Relaxed structures from a DFT study of these cases:
- W on Ga's site with added H near the interface of amorphous HfO2 on amorphous InGa3Zn2O8
- W on Ga's site near the interface of amorphous HfO2 on amorphous InGa3Zn2O8

They can include metastable forms and reference structures, such as a clean host or a free molecule. Learned potentials proposed many of the starting structures, and made any amorphous part.

A periodic cell (Ga29Hf40In10O160WZn20, charge +2, net moment 1 μB), relaxed in r2SCAN:
260
Lattice="11 0 0 0 11 0 0 0 25.96" pbc="T T T"
O 6.369 8.367 0.005
Ga 0.915 4.912 0.179
O 0.659 1.412 0.452
Ga 1.863 9.374 0.551
O 4.392 10.95 0.651
O 4.57 5.748 0.767
O 0.611 8.047 0.816
Zn 4.863 1.852 0.945
O 3.492 8.459 0.923
O 10.313 5.852 0.961
In 9.743 2.45 1.063
O 7.737 9.953 1.353
O 1.873 5.583 1.67
O 7.248 5.853 1.727
Zn 7.335 0.843 1.765
Zn 7.148 7.953 1.791
In 9.825 9.824 1.86
O 1.054 10.365 1.934
Zn 5.755 4.566 2.035
O 3.231 1.972 2.1
Ga 4.572 9.768 2.107
Ga 1.45 1.309 2.17
O 6.242 2.614 2.165
Zn 2.723 3.845 2.316
Ga 0.507 6.808 2.294
In 3.502 6.804 2.448
O 9.122 7.789 2.354
O 9.404 0.874 2.47
O 8.917 3.673 2.549
O 0.835 3.134 2.552
Ga 8.955 5.545 2.555
O 5.318 8.08 2.849
O 5.821 0.051 3.011
O 1.705 7.867 3.225
O 4.178 4.769 3.311
O 3.384 10.186 3.464
O 10.631 5.776 3.583
Zn 4.127 1.046 3.667
Zn 7.549 2.879 3.655
Ga 1.545 9.695 3.714
Ga 0.372 4.142 4.05
O 1.189 0.735 4.054
O 10.298 9.656 4.061
O 8.188 6.026 4.3
In 10.08 0.821 4.5
In 9.075 7.924 4.497
Ga 6.743 10.607 4.515
O 3.637 6.9 4.715
Ga 5.515 7.811 4.716
O 7.128 8.848 4.76
O 7.991 0.981 4.922
O 10.333 2.956 5.038
O 1.822 4.647 5.137
Ga 3.641 5.024 5.091
O 3.671 2.062 5.186
O 6.653 3.558 5.181
Ga 7.305 5.189 5.638
O 1.679 9.374 5.592
O 5.877 6.33 5.759
Ga 2.769 7.98 5.934
O 5.825 0.198 6.009
In 1.961 1.182 5.973
Zn 5.064 2.86 6.19
O 4.556 8.646 6.317
O 10.818 0.338 6.538
O 9.781 7.811 6.456
Zn 10.987 9.308 6.538
Ga 7.406 1.133 6.736
Ga 10.461 3.241 6.839
O 3.978 4.475 6.897
Zn 1.717 5.069 7.141
Ga 4.716 10.296 7.157
O 1.185 2.644 7.278
O 10.784 4.957 7.347
O 8.119 5.194 7.325
O 3.034 0.033 7.413
O 2.077 7.08 7.368
Zn 5.443 7.141 7.434
Ga 9.599 6.355 7.548
O 6.267 2.293 7.611
O 9.057 2.251 7.569
O 8.255 10.685 7.636
Ga 9.862 0.513 8.159
O 6.963 7.689 8.448
O 0.289 9.743 8.572
In 7.671 3.566 8.678
Ga 7.361 9.43 8.726
O 5.708 10.369 8.718
Ga 2.106 10.209 8.808
Ga 4.219 4.509 8.868
Zn 1.846 2.341 8.996
O 4.43 6.484 8.952
Ga 2.649 7.138 9.158
Zn 5.419 1.344 9.298
O 3.826 2.677 9.277
O 2.321 5.165 9.296
O 10.027 6.951 9.264
O 3.388 8.975 9.281
O 6.015 4.543 9.659
Ga 10.501 8.687 9.93
O 2.021 0.579 10.002
O 9.829 0.879 9.968
O 7.113 1.94 10.06
O 8.666 9.33 10.084
In 6.196 6.643 10.231
O 8.789 4.137 10.486
O 1.341 7.756 10.451
O 0.881 2.88 10.617
Ga 9.485 5.858 10.687
Ga 4.457 9.671 10.73
Ga 1.618 4.536 10.922
O 4.785 0.458 11.042
Ga 8.258 0.859 10.983
Zn 0.455 0.507 11.068
O 5.994 8.713 11.11
O 8.058 6.833 11.243
In 3.315 1.878 11.345
Zn 7.04 3.482 11.463
O 0.061 5.343 11.544
O 10.982 9.562 11.641
O 3.237 3.972 11.681
Ga 7.813 8.72 11.737
O 5.047 6.444 11.983
In 10.1 3.134 12.083
O 3.112 9.194 12.069
O 7.909 10.577 12.285
W 1.411 8.174 12.358
O 8.166 2.071 12.468
O 10.766 1.175 12.722
Ga 4.439 4.898 12.663
O 5.9 3.779 12.916
O 2.28 6.499 12.939
O 2.571 1.01 13.041
O 10.868 7.478 13.092
Zn 9.789 10.529 13.137
Zn 5.814 7.645 13.241
O 0.988 3.645 13.313
O 7.66 8.135 13.512
O 9.488 4.535 13.585
Hf 0.324 5.538 13.748
Zn 3.16 10.273 13.7
Hf 7.117 1.026 14.085
Hf 1.204 1.883 14.23
O 1.951 8.617 14.333
O 4.356 5.223 14.517
Zn 8.465 6.85 14.681
O 5.276 1.918 14.801
Hf 3.207 6.945 14.846
O 8.685 10.952 14.774
O 4.934 8.047 14.886
Hf 5.894 3.901 15.059
O 10.398 2.407 15.218
O 7.711 2.599 15.173
O 0.5 0.063 15.267
O 1.663 5.654 15.31
O 6.082 10.609 15.27
O 7.35 5.269 15.431
O 10.142 5.925 15.499
O 3.188 10.561 15.576
O 2.412 2.497 15.669
Hf 9.197 4.039 15.655
Hf 9.798 0.775 16.166
Hf 4.629 0.736 16.321
O 7.903 7.745 16.343
Hf 1.427 9.527 16.286
Hf 6.211 8.884 16.425
O 2.628 7.675 16.693
O 10.942 8.068 16.747
O 0.1 4.025 17.038
O 5.531 4.028 17.022
Hf 0.718 6.194 17.028
Hf 1.961 3.115 17.446
O 8.522 4.387 17.556
O 5.441 7.3 17.55
O 10.314 10.355 17.554
O 6.104 1.277 17.653
Hf 6.904 5.753 17.716
O 4.94 9.898 17.747
Hf 9.165 8.493 17.826
O 9.455 1.825 17.89
O 7.568 9.793 17.863
O 3.612 1.906 17.954
O 2.293 5.032 18.025
O 2.259 10.069 17.975
O 1.048 1.69 18.541
Hf 3.671 8.2 18.456
Hf 5.425 2.93 18.794
Hf 10.047 3.677 18.834
O 8.243 6.89 18.774
O 10.778 5.806 18.857
O 1.686 7.642 19.103
Hf 6.565 0.061 19.273
Hf 10.213 0.471 19.28
Hf 2.79 0.487 19.399
O 6.117 4.898 19.355
O 10.146 8.462 19.616
O 3.875 6.576 19.708
O 7.042 2.178 19.832
Hf 1.822 5.737 19.941
O 4.761 0.979 20.03
O 3.443 9.521 20.12
O 8.483 10.856 20.149
O 0.837 3.913 20.181
O 8.868 4.548 20.181
O 0.879 10.812 20.252
O 4.295 3.487 20.41
O 9.951 2.148 20.468
Hf 9.495 6.498 20.455
Hf 0.95 8.811 20.619
O 6.251 9.791 20.946
O 2.448 1.674 21.128
Hf 4.808 5.38 21.128
O 0.433 6.789 21.317
Hf 7.732 3.303 21.351
O 8.152 7.709 21.38
Hf 0.649 2.396 21.536
O 2.715 5.608 21.746
Hf 8.18 9.659 21.846
Hf 4.475 9.079 21.884
Hf 4.312 2.053 21.993
O 6.686 4.928 21.958
O 5.376 7.207 22.043
O 10.34 9.512 21.984
O 2.367 8.451 22.143
O 9.159 5.635 22.426
O 4.296 0.001 22.534
O 6.318 2.172 22.516
O 4.304 3.995 22.886
O 8.791 2.822 23
Hf 7.29 6.684 22.951
O 0.566 3.544 23.145
Hf 1.712 6.783 23.092
O 0.487 0.993 23.246
O 7.269 8.725 23.518
O 8.731 10.796 23.528
Hf 10.731 10.207 23.789
Hf 9.702 4.428 23.923
O 0.405 8.247 23.988
O 4.323 8.945 24.041
O 3.233 1.764 24.051
Hf 7.181 2.196 24.422
O 3.174 6.357 24.418
O 0.373 5.829 24.516
O 5.857 5.953 24.489
Hf 3.982 10.893 24.561
O 6.127 0.328 24.681
Hf 1.332 2.206 24.696
O 8.577 6.517 24.699
Hf 4.211 4.48 24.768
O 1.953 10.368 24.981
O 8.11 3.908 25.134
Hf 7.546 9.975 25.177
O 5.499 3.016 25.406
Hf 10.25 7.396 25.403
Hf 4.698 7.466 25.368
O 9.655 9.431 25.536
O 10.747 3.529 25.55
O 2.403 3.847 25.555
Zn 7.275 5.491 25.823
O 8.249 1.252 25.917

A periodic cell (Ga29Hf40In10O160WZn20, charge -2, net moment 1 μB), relaxed in r2SCAN:
260
Lattice="11 0 0 0 11 0 0 0 25.96" pbc="T T T"
Ga 0.854 4.852 0.209
O 0.634 1.331 0.335
Ga 1.824 9.346 0.533
O 4.257 10.988 0.632
O 4.514 5.734 0.685
O 0.623 7.97 0.743
O 10.264 5.821 0.943
O 3.467 8.457 0.89
Zn 4.769 1.886 0.993
In 9.721 2.443 1.086
O 7.673 9.966 1.316
Zn 7.287 0.861 1.739
O 1.832 5.493 1.686
O 7.17 5.871 1.701
Zn 7.075 7.975 1.798
In 9.767 9.83 1.851
O 1.023 10.345 1.896
Ga 1.389 1.281 2.107
O 3.142 2.016 2.146
O 6.229 2.609 2.111
Zn 5.744 4.554 2.125
Ga 4.492 9.765 2.086
Ga 0.504 6.772 2.268
O 9.059 7.78 2.292
O 0.573 3.03 2.353
O 9.324 0.87 2.463
O 8.876 3.72 2.54
Ga 8.887 5.598 2.528
In 3.466 6.751 2.475
Zn 2.637 3.821 2.697
O 5.228 8.058 2.844
O 5.743 0.042 2.963
O 1.699 7.859 3.143
O 4.247 4.873 3.356
O 3.319 10.154 3.457
Zn 7.573 2.799 3.637
O 10.587 5.789 3.556
Zn 4.044 0.997 3.683
Ga 1.481 9.662 3.726
Ga 0.164 4.055 3.88
O 1.166 0.746 4.027
O 10.322 9.629 3.992
O 8.156 6.048 4.267
Ga 6.734 10.63 4.447
In 10.076 0.791 4.516
In 9.067 7.935 4.488
O 1.9 4.242 4.553
Ga 5.46 7.858 4.706
O 7.105 8.862 4.665
O 3.452 6.842 4.85
O 7.997 0.97 4.925
O 10.23 2.961 5.027
O 6.596 3.548 5.07
O 3.692 1.983 5.227
Ga 3.488 4.99 5.166
Ga 7.215 5.17 5.541
O 1.615 9.303 5.593
O 5.875 6.402 5.713
O 5.854 0.186 5.973
In 1.914 1.245 5.986
Ga 2.745 7.986 6.082
Zn 5.099 2.84 6.157
O 4.561 8.639 6.34
O 9.706 7.889 6.472
O 10.82 0.334 6.551
Zn 10.98 9.322 6.649
Ga 7.442 1.047 6.762
Ga 10.459 3.36 6.807
O 4.091 4.451 6.85
Ga 4.722 10.325 7.111
O 1.117 2.695 7.287
O 10.472 5.125 7.279
O 7.878 5.198 7.288
O 3.028 0.019 7.39
Zn 5.657 7.183 7.424
O 6.318 2.268 7.581
O 9.111 2.287 7.582
Ga 9.102 6.598 7.64
O 2.039 7.352 7.661
O 8.306 10.708 7.784
Zn 0.952 5.796 8.146
Ga 9.913 0.593 8.219
O 7.362 7.624 8.327
O 0.347 9.822 8.65
O 5.759 10.36 8.63
In 7.712 3.558 8.653
Ga 4.252 4.547 8.767
O 4.572 6.535 8.896
Ga 7.405 9.411 8.909
Ga 2.171 10.27 8.852
Zn 1.845 2.458 8.984
Zn 5.5 1.357 9.203
O 3.832 2.73 9.195
O 10.209 6.93 9.226
Ga 2.88 7.284 9.364
O 3.484 9.088 9.421
O 2.343 5.347 9.502
O 6.037 4.515 9.66
O 2.067 0.666 10.029
Ga 10.65 8.716 10.018
O 9.859 0.974 10.069
O 7.175 1.949 10.067
In 6.368 6.561 10.217
O 8.843 9.349 10.203
O 8.861 4.162 10.475
O 0.942 2.974 10.647
O 1.442 7.871 10.567
Ga 9.603 5.87 10.674
O 6.312 8.764 10.66
Ga 4.697 9.72 10.727
O 4.954 0.515 10.951
Ga 8.253 0.815 11.041
Zn 0.488 0.541 11.091
In 3.463 1.883 11.243
Ga 1.747 4.554 11.166
O 8.195 6.835 11.278
Zn 7.066 3.425 11.434
O 3.455 3.972 11.643
O 0.115 5.378 11.63
O 5.046 6.62 11.847
Ga 7.913 8.725 11.798
O 0.13 9.658 11.75
In 10.129 3.106 11.971
O 3.838 9.075 12.307
O 7.7 10.595 12.329
O 8.224 2.068 12.507
W 1.529 8.23 12.487
Ga 4.54 5.065 12.569
O 10.942 1.287 12.828
O 6.101 4.098 12.877
O 2.859 0.993 13.023
O 2.38 6.444 13.061
Zn 5.514 7.987 13.138
O 10.934 7.514 13.204
O 1.337 3.761 13.265
O 7.443 8.115 13.486
Zn 10.424 10.369 13.453
O 9.775 4.278 13.717
Zn 3.448 10.272 13.731
Hf 0.386 5.578 13.791
Hf 7.416 0.792 14.099
Hf 1.486 1.988 14.067
O 2.149 8.62 14.396
O 4.394 5.227 14.48
O 5.712 2.038 14.682
Zn 8.372 6.903 14.652
O 8.975 10.698 14.753
Hf 5.93 4.033 14.945
Hf 3.252 6.881 14.924
O 4.934 8.012 14.993
O 0.616 10.946 15.11
O 8.43 2.176 15.323
O 7.529 5.139 15.323
O 6.115 10.637 15.283
O 1.687 5.582 15.431
O 2.913 2.414 15.528
O 10.139 6.003 15.489
O 0.182 2.431 15.629
O 3.368 10.586 15.628
Hf 9.341 4.032 15.745
Hf 9.944 0.893 16.095
Hf 4.587 1.081 16.11
Hf 1.527 9.52 16.233
O 7.826 7.745 16.335
Hf 6.145 8.918 16.48
O 10.968 8.147 16.727
O 2.624 7.642 16.752
O 5.587 4.005 16.953
Hf 1.819 3.084 17.143
O 10.993 4.208 17.11
Hf 0.708 6.272 17.086
O 5.397 7.214 17.547
O 10.226 10.43 17.49
O 5.932 1.245 17.607
O 8.479 4.395 17.578
Hf 6.878 5.745 17.777
Hf 9.144 8.536 17.765
O 7.561 9.819 17.844
O 9.491 1.886 17.872
O 3.524 2.018 17.914
O 2.248 10.107 17.949
O 5.015 9.716 18.048
O 2.216 4.889 18.054
O 1.048 1.778 18.446
Hf 3.659 8.146 18.51
Hf 5.323 2.937 18.761
O 8.227 6.925 18.755
Hf 10.008 3.712 18.889
O 10.738 5.85 18.9
O 1.632 7.595 19.071
Hf 10.07 0.461 19.244
Hf 6.41 10.993 19.235
Hf 2.692 0.576 19.322
O 6.055 4.894 19.359
O 10.119 8.53 19.558
O 3.811 6.528 19.73
O 6.937 2.17 19.767
Hf 1.756 5.685 19.944
O 4.643 0.974 19.989
O 8.367 10.858 20.131
O 8.79 4.58 20.199
O 3.246 9.496 20.157
O 0.78 10.871 20.177
O 0.691 3.94 20.272
O 9.847 2.137 20.444
O 4.257 3.485 20.424
Hf 9.458 6.541 20.46
Hf 0.958 8.847 20.581
O 6.16 9.8 20.963
O 2.362 1.711 21.098
Hf 4.732 5.362 21.194
Hf 7.628 3.284 21.305
O 0.392 6.835 21.29
O 8.078 7.733 21.338
Hf 0.538 2.345 21.535
O 2.63 5.585 21.756
Hf 8.122 9.672 21.831
Hf 4.376 9.084 21.89
O 10.303 9.53 21.942
Hf 4.217 2.054 22
O 6.637 4.925 21.955
O 5.314 7.216 22.018
O 2.283 8.454 22.182
O 9.127 5.698 22.419
O 4.207 0.004 22.508
O 6.237 2.152 22.474
O 8.702 2.845 22.95
O 4.251 4.005 22.897
Hf 7.247 6.696 22.946
O 0.454 3.53 23.108
Hf 1.618 6.769 23.101
O 0.431 0.968 23.203
O 7.249 8.716 23.506
O 8.691 10.792 23.498
Hf 10.692 10.175 23.778
Hf 9.619 4.437 23.915
O 0.28 8.2 23.945
O 3.151 1.742 23.998
O 4.292 8.954 24.014
Hf 7.099 2.189 24.403
O 5.814 5.972 24.44
O 3.121 6.387 24.378
O 0.304 5.801 24.515
O 6.051 0.308 24.645
Hf 1.254 2.22 24.648
Hf 3.9 10.887 24.554
O 8.515 6.469 24.694
Hf 4.146 4.496 24.808
O 1.888 10.271 24.905
O 8.017 3.9 25.098
Hf 7.499 9.993 25.169
O 5.414 2.989 25.362
O 2.32 3.852 25.449
Hf 10.178 7.372 25.418
Hf 4.65 7.469 25.361
O 10.664 3.501 25.511
O 9.604 9.411 25.505
O 8.198 1.232 25.844
Zn 7.176 5.468 25.817
O 6.322 8.374 25.935

A periodic cell (Ga29Hf40In10O160WZn20, charge +1), relaxed in r2SCAN:
260
Lattice="11 0 0 0 11 0 0 0 25.96" pbc="T T T"
O 6.294 8.395 0.016
Ga 0.861 4.858 0.203
O 0.624 1.335 0.365
Ga 1.811 9.356 0.547
O 4.518 5.745 0.738
O 4.259 10.992 0.66
O 0.546 8.044 0.819
O 3.448 8.458 0.917
Zn 4.763 1.891 0.98
O 10.266 5.836 0.962
In 9.735 2.441 1.087
O 7.69 9.971 1.338
Zn 7.277 0.863 1.714
O 1.828 5.506 1.694
O 7.181 5.863 1.712
Zn 7.079 7.97 1.791
In 9.78 9.823 1.836
O 1.031 10.364 1.933
Ga 1.398 1.291 2.115
O 6.218 2.615 2.139
Zn 5.712 4.571 2.074
Ga 4.488 9.766 2.087
O 3.15 2.023 2.166
Ga 0.509 6.78 2.279
O 9.036 7.789 2.331
O 0.589 3.033 2.377
O 9.342 0.868 2.472
Ga 8.897 5.607 2.524
In 3.467 6.754 2.465
O 8.903 3.722 2.557
Zn 2.624 3.831 2.698
O 5.226 8.068 2.859
O 5.757 0.048 2.959
O 1.711 7.857 3.168
O 4.243 4.869 3.372
O 3.34 10.164 3.482
Zn 7.554 2.862 3.617
O 10.588 5.805 3.571
Zn 4.06 1.009 3.683
Ga 1.503 9.667 3.728
Ga 0.157 4.07 3.876
O 10.301 9.643 4.003
O 1.164 0.755 4.055
O 8.171 6.044 4.287
Ga 6.734 10.624 4.434
In 10.074 0.805 4.502
In 9.062 7.939 4.487
O 1.888 4.256 4.577
Ga 5.458 7.851 4.704
O 7.099 8.867 4.691
O 7.998 0.956 4.914
O 3.474 6.856 4.858
O 10.237 2.971 5.034
O 6.637 3.536 5.116
O 3.689 2.005 5.224
Ga 3.479 5.004 5.157
Ga 7.23 5.176 5.558
O 1.615 9.306 5.591
O 5.887 6.403 5.715
O 5.818 0.226 5.924
In 1.908 1.288 5.975
Zn 5.089 2.867 6.15
Ga 2.756 8.002 6.077
O 4.569 8.66 6.329
O 9.719 7.899 6.462
O 10.815 0.352 6.557
Zn 10.984 9.342 6.631
Ga 7.393 1.067 6.723
Ga 10.459 3.401 6.8
O 4.083 4.474 6.844
Ga 4.697 10.359 7.071
O 1.104 2.709 7.286
O 7.916 5.201 7.302
O 10.499 5.152 7.319
O 3.004 0.037 7.366
Zn 5.664 7.203 7.407
O 6.307 2.29 7.577
O 9.104 2.34 7.567
Ga 9.113 6.619 7.631
O 2.086 7.381 7.678
O 8.284 10.741 7.722
Zn 1.015 5.825 8.102
Ga 9.865 0.656 8.168
O 7.38 7.642 8.274
O 0.382 9.754 8.623
O 5.758 10.414 8.563
In 7.709 3.564 8.668
Ga 4.25 4.573 8.755
Ga 7.35 9.434 8.838
Ga 2.177 10.275 8.843
O 4.594 6.561 8.88
Zn 1.821 2.482 8.983
Zn 5.504 1.408 9.191
O 3.805 2.774 9.192
O 10.21 6.972 9.235
Ga 2.941 7.324 9.386
O 3.512 9.136 9.41
O 2.372 5.379 9.482
O 6.036 4.541 9.611
Ga 10.49 8.757 9.923
O 2.027 0.689 9.993
O 9.893 0.959 10.011
O 7.213 1.95 10.056
O 8.746 9.46 10.134
In 6.357 6.572 10.205
O 8.886 4.167 10.47
O 0.94 3.046 10.626
O 6.3 8.766 10.554
Ga 9.61 5.866 10.681
O 1.649 7.813 10.719
Ga 4.727 9.773 10.729
O 4.91 0.583 10.863
Ga 8.293 0.779 11.006
Zn 0.483 0.427 11.068
Ga 1.752 4.621 11.145
In 3.415 1.92 11.234
O 8.206 6.884 11.185
Zn 7.172 3.37 11.491
O 0.131 5.447 11.638
O 0.006 9.522 11.6
O 3.428 3.999 11.652
O 5.06 6.601 11.838
Ga 7.849 8.757 11.753
In 10.203 3.061 11.995
O 4.077 9.146 12.348
O 7.614 10.603 12.277
O 8.333 2.017 12.469
Ga 4.611 5.024 12.546
W 1.312 8.147 12.531
O 10.997 1.19 12.771
O 6.123 4.025 12.862
O 2.868 1 12.991
O 2.306 6.485 13.049
Zn 5.518 8.001 13.157
O 1.27 3.701 13.266
O 10.79 7.554 13.263
O 7.456 8.089 13.429
Zn 10.542 10.325 13.506
O 9.738 4.269 13.679
Zn 3.393 10.247 13.699
Hf 0.374 5.495 13.822
Hf 7.408 0.751 14.1
Hf 1.492 1.918 14.105
O 4.387 5.196 14.43
O 2.114 8.551 14.354
Zn 8.316 6.864 14.648
O 5.691 2.002 14.689
O 9.002 10.689 14.704
Hf 3.261 6.856 14.932
Hf 5.912 3.996 14.968
O 4.95 7.95 15.013
O 0.658 10.984 15.142
O 8.392 2.149 15.315
O 7.522 5.101 15.284
O 6.138 10.603 15.283
O 1.698 5.535 15.421
O 2.896 2.371 15.534
O 10.151 5.949 15.48
O 0.109 2.445 15.578
O 3.357 10.535 15.598
Hf 9.325 3.994 15.757
Hf 9.925 0.882 16.095
Hf 4.589 1.021 16.122
O 7.836 7.721 16.328
Hf 1.524 9.499 16.253
Hf 6.152 8.892 16.499
O 2.632 7.627 16.74
O 10.972 8.109 16.72
O 5.579 4.01 16.96
O 10.997 4.179 17.122
Hf 0.713 6.237 17.096
Hf 1.826 3.073 17.161
O 10.241 10.407 17.474
O 5.94 1.237 17.606
O 8.475 4.385 17.572
O 5.407 7.209 17.579
Hf 6.875 5.733 17.811
Hf 9.153 8.514 17.766
O 7.565 9.793 17.847
O 9.483 1.872 17.864
O 3.527 1.996 17.915
O 5.002 9.727 18.024
O 2.246 10.087 17.951
O 2.222 4.877 18.059
O 1.045 1.761 18.44
Hf 3.662 8.135 18.519
Hf 5.319 2.919 18.77
O 8.23 6.915 18.768
Hf 10.01 3.698 18.901
O 10.74 5.837 18.906
O 1.639 7.582 19.072
Hf 10.072 0.444 19.237
Hf 6.417 10.985 19.234
Hf 2.697 0.561 19.331
O 6.063 4.872 19.384
O 10.125 8.52 19.561
O 3.814 6.516 19.737
O 6.934 2.159 19.778
O 4.647 0.968 19.996
Hf 1.761 5.675 19.958
O 8.369 10.846 20.131
O 8.797 4.573 20.215
O 3.256 9.489 20.158
O 0.781 10.858 20.178
O 0.697 3.926 20.28
O 9.859 2.119 20.436
O 4.253 3.477 20.433
Hf 9.46 6.537 20.471
Hf 0.958 8.838 20.581
O 6.157 9.79 20.957
O 2.364 1.69 21.105
Hf 4.734 5.356 21.2
Hf 7.617 3.283 21.309
O 0.395 6.828 21.302
O 8.081 7.732 21.358
Hf 0.542 2.328 21.536
O 2.636 5.586 21.773
Hf 8.112 9.674 21.834
Hf 4.381 9.08 21.894
Hf 4.221 2.044 22
O 6.635 4.925 21.977
O 5.307 7.21 22.037
O 10.293 9.524 21.954
O 2.287 8.457 22.188
O 9.126 5.703 22.449
O 4.223 0.001 22.529
O 6.237 2.156 22.5
O 8.71 2.829 22.947
O 4.247 3.994 22.908
Hf 7.237 6.701 22.954
O 0.466 3.513 23.123
Hf 1.625 6.778 23.103
O 0.437 0.961 23.221
O 7.208 8.732 23.512
O 8.679 10.79 23.518
Hf 10.678 10.18 23.778
Hf 9.642 4.412 23.893
O 3.16 1.743 24.023
O 0.302 8.216 23.975
O 4.283 8.951 24.033
Hf 7.105 2.204 24.413
O 3.107 6.377 24.417
O 0.307 5.806 24.53
O 5.797 5.974 24.471
Hf 3.91 10.889 24.564
O 6.062 0.326 24.699
Hf 1.262 2.209 24.661
O 8.488 6.551 24.722
Hf 4.14 4.493 24.799
O 1.901 10.295 24.943
O 8.023 3.928 25.076
Hf 7.494 9.978 25.169
O 5.421 3.01 25.405
Hf 10.181 7.372 25.414
Hf 4.638 7.47 25.363
O 10.669 3.508 25.528
O 2.325 3.842 25.48
O 9.601 9.427 25.534
Zn 7.194 5.489 25.814
O 8.207 1.28 25.89
